Relaxed crystal structures

TiOsP (P-62m), relaxed in r2SCAN:
{"group": "P-62m", "cell": {"a": 6.231, "c": 3.702}, "sites": [["Ti", "3f", 0.4169, 0, 0], ["Os", "3g", 0.7473, 0, 0.5], ["P", "1a", 0, 0, 0], ["P", "2d", "1/3", "2/3", 0.5]]}

YPtP (P-6m2), relaxed in r2SCAN:
{"group": "P-6m2", "cell": {"a": 4.101, "c": 3.92}, "sites": [["Y", "1a", 0, 0, 0], ["Pt", "1d", "1/3", "2/3", 0.5], ["P", "1f", "2/3", "1/3", 0.5]]}

YIrP (I41md), relaxed in r2SCAN:
{"group": "I4_1md", "cell": {"a": 3.97, "c": 14.199}, "sites": [["Y", "4a", 0, 0, 0], ["Ir", "4a", 0, 0, 0.5873], ["P", "4a", 0, 0, 0.4228]]}

ThIrP (P-6m2), relaxed in r2SCAN:
{"group": "P-6m2", "cell": {"a": 4.195, "c": 3.926}, "sites": [["Th", "1a", 0, 0, 0], ["Ir", "1d", "1/3", "2/3", 0.5], ["P", "1f", "2/3", "1/3", 0.5]]}

LuPtP (P-6m2), relaxed in r2SCAN:
{"group": "P-6m2", "cell": {"a": 4.068, "c": 3.803}, "sites": [["Lu", "1a", 0, 0, 0], ["Pt", "1d", "1/3", "2/3", 0.5], ["P", "1f", "2/3", "1/3", 0.5]]}

ZrPtP (Pnma), relaxed in PBEsol:
{"group": "Pnma", "cell": {"a": 6.622, "b": 3.811, "c": 7.467}, "sites": [["Zr", "4c", 0.0301, 0.25, 0.6791], ["Pt", "4c", 0.1619, 0.25, 0.0574], ["P", "4c", 0.7604, 0.25, 0.1273]]}

RhIrP (F-43m), relaxed in r2SCAN:
{"group": "F-43m", "cell": {"a": 5.526}, "sites": [["Rh", "4c", 0.25, 0.25, 0.25], ["Ir", "4d", 0.75, 0.75, 0.75], ["P", "4a", 0, 0, 0]]}

YIrP (P-6m2), relaxed in r2SCAN:
{"group": "P-6m2", "cell": {"a": 4.014, "c": 4.054}, "sites": [["Y", "1a", 0, 0, 0], ["Ir", "1d", "1/3", "2/3", 0.5], ["P", "1f", "2/3", "1/3", 0.5]]}

HfNiP (Pnma), relaxed in r2SCAN:
{"group": "Pnma", "cell": {"a": 6.281, "b": 3.686, "c": 7.099}, "sites": [["Hf", "4c", 0.0186, 0.25, 0.6833], ["Ni", "4c", 0.1561, 0.25, 0.0679], ["P", "4c", 0.779, 0.25, 0.111]]}

ZrPtP (P-6m2), relaxed in PBEsol:
{"group": "P-6m2", "cell": {"a": 4.002, "c": 3.587}, "sites": [["Zr", "1a", 0, 0, 0], ["Pt", "1d", "1/3", "2/3", 0.5], ["P", "1f", "2/3", "1/3", 0.5]]}

ZrPtP (P-6m2), relaxed in r2SCAN:
{"group": "P-6m2", "cell": {"a": 4.006, "c": 3.672}, "sites": [["Zr", "1a", 0, 0, 0], ["Pt", "1d", "1/3", "2/3", 0.5], ["P", "1f", "2/3", "1/3", 0.5]]}
